Relaxed structures from a DFT study of S substituting for Si at the (114)[1-10] symmetric tilt grain boundary in C11b WSi2

They can include metastable forms and reference structures, such as a clean host or a free molecule. Learned potentials proposed many of the starting structures, and made any amorphous part.

A periodic cell (SSi95W48), relaxed in r2SCAN with the first 24 atoms held:
144
Lattice="6.8128 -5.9878 0 6.8128 5.9878 0 0 0 24.0096" pbc="T T T"
Si 7.663 -3.423 0.211
Si 5.392 2.565 0.211
Si 9.934 2.565 0.211
W 2.41 -1.005 0.593
W 6.952 -1.005 0.593
W 11.494 -1.005 0.593
Si 2.732 1.498 1.086
Si 7.274 1.498 1.086
Si 11.815 1.498 1.086
Si 4.811 -1.777 1.706
Si 9.353 -1.777 1.706
Si 7.082 4.211 1.706
Si 1.899 0.114 22.129
Si 6.441 0.114 22.129
Si 10.982 0.114 22.129
Si 6.487 -2.533 22.416
Si 4.215 3.455 22.416
Si 8.757 3.455 22.416
W 6.388 -5.093 22.952
W 4.117 0.895 22.952
W 8.659 0.895 22.952
Si 4.546 -1.522 23.356
Si 9.088 -1.522 23.356
Si 6.817 4.466 23.356
W 7.205 -5.243 2.108
W 4.934 0.745 2.109
W 9.477 0.746 2.109
Si 7.105 -2.687 2.589
Si 4.835 3.301 2.592
Si 9.377 3.301 2.592
Si 2.618 -0.105 3.071
Si 7.161 -0.104 3.07
Si 11.702 -0.104 3.071
W 4.87 -3.53 3.563
W 9.413 -3.53 3.562
W 7.142 2.459 3.564
Si 4.884 -0.945 4.096
Si 9.428 -0.945 4.096
Si 7.156 5.041 4.096
Si 7.146 -4.386 4.539
Si 4.876 1.605 4.544
Si 9.417 1.605 4.544
W 7.158 -1.818 5.045
W 2.614 -1.817 5.055
W 4.887 4.172 5.056
Si 2.609 0.742 5.553
Si 7.153 0.744 5.555
Si 11.695 0.744 5.556
Si 4.882 -2.673 6.032
Si 9.425 -2.671 6.03
Si 7.153 3.316 6.036
W 0.34 -0.101 6.52
W 4.882 -0.095 6.519
W 9.427 -0.096 6.523
Si 7.15 -3.517 7.031
Si 4.883 2.473 7.053
Si 9.427 2.473 7.051
Si 2.609 -0.939 7.538
Si 7.15 -0.941 7.522
Si 11.692 -0.943 7.538
W 2.624 1.602 8.009
W 7.158 1.608 8.022
W 11.692 1.604 8.02
Si 4.855 -1.789 8.495
Si 9.405 -1.794 8.495
Si 7.135 4.196 8.512
Si 7.175 -5.249 8.958
Si 4.91 0.748 8.974
Si 9.445 0.746 8.971
W 7.113 -2.688 9.404
W 4.833 3.321 9.494
W 9.388 3.321 9.483
Si 7.203 -0.154 10.115
Si 2.658 -0.142 10.132
Si 11.737 -0.138 10.129
Si 4.879 -3.472 10.413
Si 9.325 -3.488 10.38
Si 7.133 2.503 10.405
W 5.012 -0.949 10.934
W 7.256 5.061 10.941
W 9.503 -0.946 10.951
Si 6.785 -4.513 11.325
Si 4.483 1.47 11.341
Si 9.058 1.482 11.345
Si 3.697 -2.565 12.221
Si 5.955 3.41 12.194
S 8.437 -2.392 12.425
W 6.611 1.015 12.627
W 11.151 1.003 12.633
W 2.037 1.101 12.649
Si 1.829 -1.462 13.077
Si 6.387 -1.501 13.062
Si 10.971 -1.479 13.145
Si 6.512 -4.218 13.694
Si 4.257 1.794 13.705
Si 8.788 1.778 13.716
W 4.147 -0.725 14.103
W 6.433 5.256 14.125
W 8.738 -0.725 14.173
Si 4.231 -3.292 14.603
Si 6.51 2.692 14.605
Si 8.77 -3.333 14.711
Si 1.928 0.098 15.098
Si 6.475 0.11 15.078
Si 11.012 0.122 15.108
W 6.483 -2.447 15.556
W 4.199 3.53 15.588
W 8.748 3.541 15.577
Si 6.469 -5.034 16.109
Si 4.201 0.952 16.108
Si 8.738 0.966 16.122
Si 4.204 -1.6 16.546
Si 8.748 -1.598 16.586
Si 6.477 4.386 16.559
W 8.736 -4.176 17.097
W 6.464 1.816 17.075
W 11.016 1.82 17.076
Si 1.929 -0.752 17.576
Si 6.467 -0.748 17.572
Si 11.016 -0.748 17.582
Si 6.469 -3.325 18.057
Si 4.201 2.661 18.061
Si 8.741 2.667 18.052
W 4.199 0.087 18.538
W 8.74 0.091 18.546
W 13.281 0.089 18.544
Si 4.197 -2.483 19.068
Si 8.739 -2.485 19.08
Si 6.468 3.504 19.07
Si 1.93 0.922 19.561
Si 6.473 0.929 19.55
Si 11.013 0.93 19.552
W 1.925 -1.625 20.037
W 6.466 -1.623 20.035
W 11.008 -1.624 20.039
Si 6.481 -4.218 20.526
Si 4.212 1.768 20.527
Si 8.752 1.769 20.526
Si 4.179 -0.764 20.985
Si 8.72 -0.763 20.988
Si 6.451 5.224 20.986
W 4.233 -3.343 21.504
W 8.775 -3.345 21.508
W 6.503 2.644 21.505

A periodic cell (SSi95W48), relaxed in r2SCAN with the first 24 atoms held:
144
Lattice="6.8128 -5.9878 0 6.8128 5.9878 0 0 0 24.0096" pbc="T T T"
Si 7.663 -3.423 0.211
Si 5.392 2.565 0.211
Si 9.934 2.565 0.211
W 2.41 -1.005 0.593
W 6.952 -1.005 0.593
W 11.494 -1.005 0.593
Si 2.732 1.498 1.086
Si 7.274 1.498 1.086
Si 11.815 1.498 1.086
Si 4.811 -1.777 1.706
Si 9.353 -1.777 1.706
Si 7.082 4.211 1.706
Si 1.899 0.114 22.129
Si 6.441 0.114 22.129
Si 10.982 0.114 22.129
Si 6.487 -2.533 22.416
Si 4.215 3.455 22.416
Si 8.757 3.455 22.416
W 6.388 -5.093 22.952
W 4.117 0.895 22.952
W 8.659 0.895 22.952
Si 4.546 -1.522 23.356
Si 9.088 -1.522 23.356
Si 6.817 4.466 23.356
W 7.194 -5.238 2.112
W 4.923 0.75 2.11
W 9.466 0.75 2.111
Si 7.096 -2.681 2.588
Si 4.825 3.307 2.591
Si 9.367 3.308 2.591
Si 2.604 -0.095 3.072
Si 7.148 -0.095 3.069
Si 11.689 -0.097 3.07
W 4.855 -3.52 3.564
W 9.396 -3.519 3.567
W 7.126 2.47 3.566
Si 4.863 -0.932 4.09
Si 9.406 -0.933 4.095
Si 7.135 5.055 4.098
Si 7.126 -4.371 4.542
Si 4.854 1.62 4.54
Si 9.396 1.619 4.542
W 7.132 -1.8 5.049
W 2.591 -1.799 5.057
W 4.862 4.187 5.057
Si 2.58 0.766 5.56
Si 7.127 0.765 5.55
Si 11.666 0.759 5.552
Si 4.853 -2.655 6.019
Si 9.394 -2.65 6.034
Si 7.124 3.342 6.035
W 0.307 -0.075 6.532
W 4.851 -0.076 6.513
W 9.397 -0.075 6.522
Si 7.118 -3.493 7.04
Si 4.848 2.5 7.049
Si 9.392 2.499 7.048
Si 2.569 -0.908 7.535
Si 7.119 -0.916 7.509
Si 11.657 -0.922 7.53
W 2.567 1.64 8.024
W 7.123 1.639 8.016
W 11.654 1.63 8.011
Si 4.825 -1.772 8.461
Si 9.37 -1.762 8.51
Si 7.1 4.234 8.524
Si 4.853 0.795 8.937
Si 7.119 -5.203 8.981
Si 9.406 0.78 8.965
W 7.073 -2.628 9.46
W 4.807 3.343 9.495
W 9.347 3.357 9.501
Si 7.151 -0.104 10.025
Si 2.555 -0.093 10.133
Si 11.664 -0.117 10.094
Si 4.836 -3.47 10.376
Si 9.33 -3.427 10.435
Si 7.102 2.538 10.402
W 4.902 -0.897 10.839
W 9.433 -0.893 10.943
W 7.141 5.124 10.97
Si 4.476 1.504 11.331
Si 6.817 -4.386 11.36
Si 9.042 1.504 11.359
Si 3.596 -2.606 12.15
Si 5.904 3.375 12.209
Si 8.275 -2.494 12.351
W 6.657 0.928 12.587
W 2.073 1.042 12.641
W 11.259 1.002 12.559
S 6.147 -1.42 12.706
Si 1.826 -1.481 13.1
Si 10.915 -1.503 13.09
Si 4.254 1.761 13.714
Si 8.819 1.765 13.722
Si 6.553 -4.258 13.774
W 4.263 -0.798 14.074
W 6.45 5.222 14.13
W 8.804 -0.713 14.175
Si 4.292 -3.306 14.592
Si 8.776 -3.285 14.628
Si 6.537 2.651 14.6
Si 6.534 0.048 15.122
Si 1.943 0.093 15.093
Si 11.027 0.085 15.098
W 4.246 3.492 15.585
W 8.784 3.528 15.562
W 6.517 -2.504 15.672
Si 6.499 -5.073 16.136
Si 4.239 0.92 16.105
Si 8.779 0.94 16.125
Si 4.245 -1.633 16.561
Si 8.783 -1.622 16.587
Si 6.505 4.354 16.564
W 8.783 -4.203 17.078
W 6.501 1.79 17.067
W 11.032 1.796 17.074
Si 1.957 -0.772 17.575
Si 6.496 -0.77 17.59
Si 11.041 -0.767 17.577
Si 6.497 -3.332 18.054
Si 4.227 2.644 18.053
Si 8.767 2.65 18.05
W 4.216 0.075 18.54
W 13.305 0.07 18.546
W 8.766 0.077 18.555
Si 4.219 -2.497 19.07
Si 8.759 -2.5 19.076
Si 6.488 3.488 19.07
Si 1.946 0.915 19.553
Si 6.49 0.914 19.554
Si 11.033 0.918 19.552
W 1.938 -1.634 20.036
W 6.481 -1.637 20.047
W 11.025 -1.636 20.038
Si 6.493 -4.23 20.528
Si 4.223 1.759 20.526
Si 8.765 1.761 20.526
Si 4.189 -0.771 20.985
Si 8.732 -0.77 20.987
Si 6.46 5.215 20.988
W 8.784 -3.351 21.505
W 4.242 -3.349 21.505
W 6.512 2.638 21.505

A periodic cell (SSi95W48), relaxed in r2SCAN with the first 24 atoms held:
144
Lattice="6.8128 -5.9878 0 6.8128 5.9878 0 0 0 24.0096" pbc="T T T"
Si 7.663 -3.423 0.211
Si 5.392 2.565 0.211
Si 9.934 2.565 0.211
W 2.41 -1.005 0.593
W 6.952 -1.005 0.593
W 11.494 -1.005 0.593
Si 2.732 1.498 1.086
Si 7.274 1.498 1.086
Si 11.815 1.498 1.086
Si 4.811 -1.777 1.706
Si 9.353 -1.777 1.706
Si 7.082 4.211 1.706
Si 1.899 0.114 22.129
Si 6.441 0.114 22.129
Si 10.982 0.114 22.129
Si 6.487 -2.533 22.416
Si 4.215 3.455 22.416
Si 8.757 3.455 22.416
W 6.388 -5.093 22.952
W 4.117 0.895 22.952
W 8.659 0.895 22.952
Si 4.546 -1.522 23.356
Si 9.088 -1.522 23.356
Si 6.817 4.466 23.356
W 7.208 -5.236 2.115
W 4.938 0.751 2.116
W 9.479 0.751 2.115
Si 7.108 -2.679 2.596
Si 4.838 3.308 2.593
Si 9.38 3.307 2.595
Si 2.623 -0.097 3.072
Si 7.164 -0.096 3.076
Si 11.708 -0.094 3.075
W 4.875 -3.518 3.572
W 9.418 -3.521 3.566
W 7.146 2.468 3.57
Si 4.889 -0.935 4.102
Si 9.432 -0.932 4.101
Si 7.162 5.055 4.1
Si 7.151 -4.367 4.549
Si 4.882 1.617 4.548
Si 9.422 1.618 4.55
W 2.622 -1.803 5.061
W 7.161 -1.8 5.065
W 4.894 4.188 5.057
Si 2.617 0.76 5.553
Si 7.157 0.763 5.567
Si 11.702 0.764 5.567
Si 4.889 -2.652 6.048
Si 9.432 -2.649 6.031
Si 7.161 3.337 6.041
W 0.352 -0.075 6.529
W 4.89 -0.082 6.54
W 9.432 -0.074 6.531
Si 4.894 2.499 7.046
Si 7.162 -3.489 7.063
Si 9.432 2.491 7.065
Si 2.619 -0.928 7.527
Si 7.159 -0.916 7.549
Si 11.707 -0.905 7.538
W 2.622 1.632 7.998
W 7.162 1.63 8.032
W 11.712 1.641 8.05
Si 4.878 -1.769 8.544
Si 9.428 -1.76 8.499
Si 7.155 4.234 8.515
Si 7.178 -5.21 8.975
Si 4.904 0.784 8.97
Si 9.456 0.77 8.983
W 7.137 -2.64 9.528
W 9.4 3.343 9.51
W 4.87 3.364 9.454
Si 2.635 -0.104 10.032
Si 7.171 -0.119 10.139
Si 11.749 -0.106 10.165
Si 4.909 -3.478 10.447
Si 9.464 -3.467 10.369
Si 7.119 2.563 10.415
W 9.516 -0.911 10.927
W 7.257 5.11 10.944
W 4.91 -0.862 10.984
Si 9.019 1.483 11.342
Si 4.648 1.609 11.315
Si 6.986 -4.441 11.398
Si 3.591 -2.587 12.156
Si 8.344 -2.615 12.231
Si 6.036 3.476 12.294
W 2.418 0.937 12.444
W 6.674 1.048 12.624
W 11.045 0.998 12.709
Si 6.388 -1.439 13.023
Si 1.809 -1.469 13.115
Si 10.896 -1.516 13.064
S 6.279 -4.232 13.627
Si 4.377 1.794 13.694
Si 8.791 1.774 13.725
W 4.174 -0.768 14.114
W 8.691 -0.771 14.1
W 6.404 5.285 14.14
Si 4.141 -3.287 14.637
Si 8.861 -3.343 14.577
Si 6.536 2.69 14.622
Si 1.925 0.108 15.044
Si 6.467 0.077 15.084
Si 10.97 0.081 15.12
W 6.466 -2.493 15.546
W 4.217 3.514 15.572
W 8.734 3.537 15.599
Si 6.455 -5.073 16.149
Si 4.199 0.926 16.101
Si 8.728 0.934 16.113
Si 8.722 -1.63 16.537
Si 4.212 -1.623 16.568
Si 6.473 4.371 16.569
W 8.728 -4.186 17.038
W 6.466 1.799 17.07
W 10.999 1.802 17.074
Si 1.926 -0.755 17.567
Si 6.468 -0.775 17.555
Si 11.003 -0.768 17.581
Si 6.463 -3.331 18.038
Si 4.199 2.65 18.046
Si 8.734 2.654 18.057
W 4.195 0.081 18.529
W 8.735 0.073 18.531
W 13.275 0.079 18.545
Si 4.192 -2.494 19.072
Si 8.737 -2.496 19.06
Si 6.465 3.493 19.071
Si 1.926 0.918 19.546
Si 6.47 0.915 19.549
Si 11.008 0.917 19.555
W 1.922 -1.63 20.033
W 6.463 -1.633 20.027
W 11.004 -1.634 20.032
Si 6.481 -4.224 20.524
Si 4.211 1.762 20.524
Si 8.75 1.76 20.526
Si 4.179 -0.769 20.983
Si 8.718 -0.771 20.983
Si 6.448 5.216 20.989
W 4.232 -3.349 21.501
W 8.774 -3.348 21.495
W 6.503 2.638 21.501

A periodic cell (SSi95W48), relaxed in r2SCAN with the first 24 atoms held:
144
Lattice="6.8128 -5.9878 0 6.8128 5.9878 0 0 0 24.0096" pbc="T T T"
Si 7.663 -3.423 0.211
Si 5.392 2.565 0.211
Si 9.934 2.565 0.211
W 2.41 -1.005 0.593
W 6.952 -1.005 0.593
W 11.494 -1.005 0.593
Si 2.732 1.498 1.086
Si 7.274 1.498 1.086
Si 11.815 1.498 1.086
Si 4.811 -1.777 1.706
Si 9.353 -1.777 1.706
Si 7.082 4.211 1.706
Si 1.899 0.114 22.129
Si 6.441 0.114 22.129
Si 10.982 0.114 22.129
Si 6.487 -2.533 22.416
Si 4.215 3.455 22.416
Si 8.757 3.455 22.416
W 6.388 -5.093 22.952
W 4.117 0.895 22.952
W 8.659 0.895 22.952
Si 4.546 -1.522 23.356
Si 9.088 -1.522 23.356
Si 6.817 4.466 23.356
W 7.208 -5.241 2.111
W 4.937 0.746 2.114
W 9.479 0.747 2.114
Si 7.108 -2.685 2.593
Si 4.837 3.303 2.593
Si 9.379 3.303 2.593
Si 2.623 -0.102 3.072
Si 7.165 -0.102 3.073
Si 11.706 -0.101 3.072
W 4.874 -3.527 3.569
W 9.417 -3.527 3.567
W 7.145 2.46 3.567
Si 4.89 -0.943 4.1
Si 9.431 -0.942 4.099
Si 7.16 5.042 4.092
Si 7.152 -4.38 4.541
Si 4.88 1.607 4.546
Si 9.421 1.608 4.546
W 2.622 -1.815 5.061
W 7.164 -1.814 5.059
W 4.891 4.175 5.058
Si 2.618 0.748 5.559
Si 7.158 0.748 5.561
Si 11.701 0.748 5.558
Si 4.889 -2.668 6.039
Si 9.434 -2.667 6.034
Si 7.159 3.32 6.036
W 0.349 -0.096 6.51
W 4.89 -0.094 6.529
W 9.433 -0.09 6.529
Si 7.162 -3.507 7.047
Si 4.894 2.476 7.053
Si 9.431 2.478 7.058
Si 2.62 -0.936 7.538
Si 7.161 -0.936 7.541
Si 11.699 -0.934 7.54
W 2.624 1.614 8.028
W 7.164 1.615 8.028
W 11.713 1.61 8.037
Si 4.878 -1.796 8.516
Si 9.416 -1.782 8.502
Si 7.145 4.2 8.508
Si 7.187 -5.266 8.907
Si 4.92 0.743 8.974
Si 9.451 0.75 8.974
W 7.138 -2.68 9.468
W 4.852 3.326 9.482
W 9.387 3.328 9.498
Si 2.681 -0.138 10.122
Si 7.206 -0.14 10.142
Si 11.722 -0.125 10.145
Si 4.84 -3.52 10.44
Si 9.444 -3.438 10.417
Si 7.121 2.525 10.414
W 4.999 -0.958 10.933
W 9.526 -0.924 10.937
W 7.23 5.129 10.916
S 7.026 -4.45 11.258
Si 4.53 1.468 11.336
Si 9.02 1.489 11.344
Si 3.66 -2.582 12.221
Si 5.968 3.446 12.207
Si 8.389 -2.508 12.361
W 2.082 1.034 12.611
W 6.603 1.024 12.636
W 11.04 0.981 12.688
Si 1.799 -1.503 13.082
Si 6.397 -1.521 13.074
Si 10.895 -1.507 13.111
Si 6.481 -4.187 13.623
Si 4.253 1.783 13.706
Si 8.776 1.804 13.707
W 4.17 -0.743 14.103
W 8.7 -0.726 14.139
W 6.415 5.258 14.103
Si 4.215 -3.301 14.617
Si 6.496 2.698 14.613
Si 8.76 -3.311 14.651
Si 1.921 0.102 15.075
Si 6.457 0.105 15.087
Si 11.003 0.112 15.111
W 6.465 -2.458 15.573
W 4.203 3.531 15.585
W 8.734 3.541 15.588
Si 6.463 -5.026 16.09
Si 4.195 0.944 16.105
Si 8.73 0.958 16.118
Si 4.196 -1.609 16.555
Si 8.737 -1.606 16.567
Si 6.467 4.386 16.555
W 8.734 -4.177 17.078
W 6.46 1.81 17.077
W 11.001 1.814 17.085
Si 1.921 -0.75 17.569
Si 6.464 -0.755 17.571
Si 11.007 -0.752 17.577
Si 6.464 -3.327 18.05
Si 4.194 2.661 18.054
Si 8.733 2.665 18.055
W 4.192 0.087 18.538
W 8.734 0.086 18.542
W 13.277 0.09 18.536
Si 4.193 -2.485 19.069
Si 8.735 -2.487 19.07
Si 6.463 3.503 19.067
Si 1.927 0.925 19.552
Si 6.467 0.926 19.55
Si 11.01 0.927 19.552
W 1.92 -1.625 20.038
W 6.463 -1.626 20.038
W 11.005 -1.626 20.039
Si 6.479 -4.22 20.523
Si 4.208 1.767 20.524
Si 8.749 1.767 20.525
Si 4.177 -0.765 20.984
Si 8.719 -0.765 20.985
Si 6.448 5.224 20.983
W 4.231 -3.346 21.507
W 8.773 -3.346 21.506
W 6.502 2.643 21.505

A periodic cell (SSi95W48), relaxed in r2SCAN with the first 24 atoms held:
144
Lattice="6.8128 -5.9878 0 6.8128 5.9878 0 0 0 24.0096" pbc="T T T"
Si 7.663 -3.423 0.211
Si 5.392 2.565 0.211
Si 9.934 2.565 0.211
W 2.41 -1.005 0.593
W 6.952 -1.005 0.593
W 11.494 -1.005 0.593
Si 2.732 1.498 1.086
Si 7.274 1.498 1.086
Si 11.815 1.498 1.086
Si 4.811 -1.777 1.706
Si 9.353 -1.777 1.706
Si 7.082 4.211 1.706
Si 1.899 0.114 22.129
Si 6.441 0.114 22.129
Si 10.982 0.114 22.129
Si 6.487 -2.533 22.416
Si 4.215 3.455 22.416
Si 8.757 3.455 22.416
W 6.388 -5.093 22.952
W 4.117 0.895 22.952
W 8.659 0.895 22.952
Si 4.546 -1.522 23.356
Si 9.088 -1.522 23.356
Si 6.817 4.466 23.356
W 7.202 -5.239 2.117
W 9.473 0.75 2.119
W 4.932 0.75 2.118
Si 7.103 -2.684 2.587
Si 4.833 3.308 2.595
Si 9.374 3.308 2.594
Si 2.616 -0.097 3.072
Si 7.159 -0.096 3.071
Si 11.702 -0.097 3.072
W 4.868 -3.521 3.571
W 9.41 -3.52 3.572
W 7.139 2.468 3.576
Si 4.881 -0.933 4.098
Si 9.422 -0.934 4.099
Si 7.151 5.051 4.101
Si 7.142 -4.373 4.544
Si 4.87 1.619 4.546
Si 9.414 1.618 4.545
W 2.611 -1.802 5.065
W 7.152 -1.805 5.053
W 4.88 4.185 5.068
Si 2.602 0.76 5.561
Si 7.148 0.766 5.563
Si 11.691 0.759 5.56
Si 4.875 -2.656 6.032
Si 9.42 -2.656 6.036
Si 7.148 3.328 6.052
W 0.336 -0.082 6.533
W 4.884 -0.075 6.535
W 9.416 -0.076 6.535
Si 7.147 -3.502 7.049
Si 4.884 2.496 7.061
Si 9.409 2.494 7.056
Si 7.148 -0.952 7.474
Si 2.6 -0.916 7.536
Si 11.689 -0.92 7.541
W 2.595 1.633 8.033
W 7.147 1.623 8.042
W 11.699 1.631 8.027
Si 4.851 -1.768 8.495
Si 9.414 -1.769 8.502
Si 7.134 4.217 8.518
Si 7.161 -5.236 8.978
Si 4.818 0.784 8.961
Si 9.497 0.791 8.966
W 7.115 -2.612 9.468
W 4.841 3.346 9.499
W 9.395 3.359 9.485
Si 2.632 -0.114 10.137
Si 11.714 -0.12 10.129
S 7.162 -0.248 10.175
Si 4.864 -3.46 10.414
Si 9.394 -3.449 10.427
Si 7.153 2.586 10.446
W 4.984 -0.899 10.921
W 9.443 -0.867 10.933
W 7.218 5.101 10.95
Si 6.836 -4.429 11.353
Si 4.539 1.528 11.37
Si 9.134 1.587 11.365
Si 8.293 -2.562 12.298
Si 3.743 -2.549 12.257
Si 5.963 3.428 12.252
W 2.139 1.014 12.6
W 6.689 1.007 12.593
W 11.253 1.008 12.584
Si 1.815 -1.503 13.083
Si 6.357 -1.517 13.102
Si 10.885 -1.492 13.076
Si 6.557 -4.215 13.717
Si 4.283 1.768 13.723
Si 8.826 1.771 13.721
W 4.152 -0.758 14.126
W 8.697 -0.75 14.134
W 6.426 5.234 14.126
Si 4.257 -3.314 14.608
Si 8.803 -3.316 14.624
Si 6.529 2.677 14.602
Si 1.923 0.09 15.083
Si 6.467 0.098 15.08
Si 11.011 0.09 15.081
W 6.488 -2.466 15.575
W 4.217 3.52 15.579
W 8.76 3.52 15.575
Si 6.473 -5.055 16.111
Si 4.201 0.93 16.113
Si 8.743 0.933 16.114
Si 4.212 -1.619 16.56
Si 8.754 -1.619 16.565
Si 6.485 4.368 16.561
W 8.742 -4.188 17.071
W 6.47 1.802 17.067
W 11.014 1.802 17.067
Si 1.934 -0.762 17.573
Si 6.475 -0.761 17.573
Si 11.018 -0.762 17.572
Si 6.474 -3.336 18.052
Si 4.204 2.653 18.05
Si 8.745 2.652 18.05
W 4.201 0.078 18.539
W 8.743 0.079 18.539
W 13.285 0.079 18.538
Si 4.2 -2.494 19.068
Si 8.742 -2.495 19.069
Si 6.471 3.494 19.068
Si 6.474 0.919 19.549
Si 11.016 0.919 19.55
Si 1.933 0.918 19.551
W 1.927 -1.632 20.034
W 6.469 -1.631 20.034
W 11.01 -1.632 20.034
Si 6.484 -4.225 20.525
Si 4.213 1.762 20.525
Si 8.755 1.763 20.525
Si 4.181 -0.769 20.985
Si 8.723 -0.769 20.985
Si 6.452 5.219 20.985
W 4.235 -3.348 21.503
W 8.777 -3.348 21.503
W 6.506 2.64 21.503

A periodic cell (SSi95W48), relaxed in r2SCAN with the first 24 atoms held:
144
Lattice="6.8128 -5.9878 0 6.8128 5.9878 0 0 0 24.0096" pbc="T T T"
Si 7.663 -3.423 0.211
Si 5.392 2.565 0.211
Si 9.934 2.565 0.211
W 2.41 -1.005 0.593
W 6.952 -1.005 0.593
W 11.494 -1.005 0.593
Si 2.732 1.498 1.086
Si 7.274 1.498 1.086
Si 11.815 1.498 1.086
Si 4.811 -1.777 1.706
Si 9.353 -1.777 1.706
Si 7.082 4.211 1.706
Si 1.899 0.114 22.129
Si 6.441 0.114 22.129
Si 10.982 0.114 22.129
Si 6.487 -2.533 22.416
Si 4.215 3.455 22.416
Si 8.757 3.455 22.416
W 6.388 -5.093 22.952
W 4.117 0.895 22.952
W 8.659 0.895 22.952
Si 4.546 -1.522 23.356
Si 9.088 -1.522 23.356
Si 6.817 4.466 23.356
W 7.203 -5.239 2.119
W 4.933 0.749 2.119
W 9.474 0.75 2.126
Si 7.104 -2.682 2.591
Si 4.834 3.306 2.591
Si 9.375 3.305 2.594
Si 2.618 -0.1 3.07
Si 7.161 -0.098 3.071
Si 11.703 -0.098 3.071
W 4.87 -3.522 3.578
W 9.411 -3.524 3.567
W 7.14 2.466 3.577
Si 4.881 -0.937 4.098
Si 9.425 -0.929 4.107
Si 7.157 5.051 4.099
Si 7.142 -4.375 4.545
Si 4.876 1.613 4.543
Si 9.416 1.609 4.559
W 2.614 -1.806 5.067
W 7.158 -1.803 5.07
W 4.881 4.184 5.068
Si 2.609 0.748 5.559
Si 7.16 0.756 5.564
Si 11.685 0.757 5.563
Si 4.879 -2.658 6.04
Si 9.422 -2.693 5.979
Si 7.155 3.33 6.04
W 0.351 -0.08 6.53
W 4.873 -0.081 6.531
W 9.426 -0.095 6.555
Si 7.144 -3.504 7.05
Si 4.888 2.484 7.047
Si 9.423 2.489 7.056
Si 2.608 -0.92 7.549
Si 7.084 -0.907 7.524
Si 11.762 -0.912 7.52
W 7.157 1.623 8.035
W 11.695 1.62 8.033
W 2.612 1.653 8.032
Si 4.861 -1.771 8.521
Si 7.141 4.215 8.522
S 9.415 -1.787 8.562
Si 7.174 -5.223 8.978
Si 4.897 0.764 8.978
Si 9.441 0.837 8.999
W 7.149 -2.634 9.469
W 4.815 3.35 9.455
W 9.385 3.345 9.494
Si 2.651 -0.13 10.15
Si 11.749 -0.107 10.144
Si 7.182 -0.105 10.151
Si 4.868 -3.457 10.42
Si 7.128 2.539 10.431
Si 9.387 -3.539 10.492
W 4.975 -0.909 10.936
W 9.52 -0.939 10.882
W 7.235 5.085 10.94
Si 6.811 -4.46 11.36
Si 4.561 1.518 11.353
Si 9.059 1.478 11.367
Si 3.682 -2.563 12.217
Si 8.258 -2.539 12.259
Si 5.994 3.438 12.267
W 2.102 1.014 12.623
W 6.636 1.021 12.624
W 11.187 1.01 12.601
Si 1.815 -1.494 13.096
Si 6.355 -1.49 13.088
Si 10.896 -1.495 13.071
Si 6.531 -4.208 13.715
Si 4.263 1.782 13.715
Si 8.8 1.787 13.715
W 4.155 -0.742 14.118
W 8.7 -0.741 14.113
W 6.427 5.249 14.126
Si 4.24 -3.299 14.603
Si 8.784 -3.303 14.615
Si 6.512 2.685 14.62
Si 1.923 0.099 15.092
Si 6.466 0.1 15.086
Si 11.008 0.1 15.082
W 6.479 -2.46 15.574
W 4.207 3.528 15.575
W 8.75 3.527 15.58
Si 6.467 -5.046 16.11
Si 4.198 0.941 16.11
Si 8.74 0.943 16.109
Si 4.207 -1.611 16.555
Si 8.748 -1.61 16.555
Si 6.475 4.377 16.56
W 8.738 -4.18 17.072
W 6.467 1.807 17.072
W 11.008 1.808 17.068
Si 1.929 -0.757 17.574
Si 6.471 -0.757 17.572
Si 11.012 -0.756 17.571
Si 6.47 -3.33 18.05
Si 4.199 2.658 18.049
Si 8.742 2.657 18.051
W 4.198 0.083 18.538
W 8.739 0.083 18.537
W 13.281 0.083 18.539
Si 4.197 -2.489 19.066
Si 8.739 -2.489 19.067
Si 6.468 3.498 19.068
Si 1.93 0.923 19.55
Si 6.472 0.923 19.55
Si 11.013 0.924 19.548
W 1.924 -1.629 20.035
W 6.466 -1.629 20.035
W 11.008 -1.628 20.035
Si 6.482 -4.223 20.524
Si 4.211 1.765 20.524
Si 8.753 1.765 20.524
Si 4.179 -0.767 20.984
Si 8.722 -0.767 20.984
Si 6.45 5.221 20.985
W 4.233 -3.346 21.503
W 8.775 -3.346 21.504
W 6.504 2.641 21.504
